Relaxed surfaces of LaTh2GeSi4 (Amm2)

Miller indices refer to the conventional cell with roughly a = 4.4 Å, b = 11.9 Å, c = 6.8 Å. A slab's termination, or an adsorbate's site, needn't be the most stable one. Unless it was free, the lattice is the bulk crystal's, which may come from another functional.

A (010) slab (2 Ge, 2 La, 8 Si and 4 Th atoms), relaxed in RPBE with the first 5 atoms held:
16
Lattice="4.3884 0 0 0 6.8822 0 0 0 25.9682" pbc="T T F"
Th 0 2.263 11.763
Si 2.194 0.019 11.946
Si 2.194 4.466 12.02
Ge 2.194 1.752 13.948
La 0 5.757 13.948
Ge 2.194 4.655 7.77
La 0 2.424 7.933
Si 2.194 1.013 9.72
Si 2.194 3.425 9.851
Th 0 5.664 9.975
Si 2.194 0.026 15.945
Si 2.194 4.474 15.873
Th 0 2.271 16.175
Th 0 5.722 17.812
Si 2.194 1.067 18.112
Si 2.194 3.54 18.112

A (010) slab with N added as an adsorbate (4 Ge, 4 La, 1 N, 16 Si and 8 Th atoms), relaxed in RPBE with the first 20 atoms held:
33
Lattice="4.3884 6.8822 0 -4.3884 6.8822 0 0 0 25.9682" pbc="T T F"
Ge -2.194 4.655 6.52
Ge 2.194 4.655 6.52
La 0 2.424 6.683
La 0 9.306 6.683
Si -2.194 7.895 8.47
Si 2.194 7.895 8.47
Si -2.194 10.307 8.601
Si 2.194 10.307 8.601
Th 0 5.664 8.725
Th 0 12.546 8.725
Th 0 2.263 10.513
Th 0 9.145 10.513
Si -2.194 6.902 10.696
Si 2.194 6.902 10.696
Si -2.194 4.466 10.77
Si 2.194 4.466 10.77
La 0 5.757 12.698
Ge -2.194 8.634 12.698
Ge 2.194 8.634 12.698
La 0 12.639 12.698
Si -2.195 6.969 14.592
Si -2.194 4.527 14.658
Si 2.194 4.483 14.695
Si 2.194 6.899 14.747
Th -0.023 2.321 14.895
Th 0.022 9.203 14.896
Si -2.193 8.194 16.714
Th -0.231 5.84 16.775
Th 0.233 12.723 16.776
Si -2.194 3.463 16.853
Si 2.195 7.94 16.898
Si 2.196 3.714 16.989
N -2.193 6.692 17.663
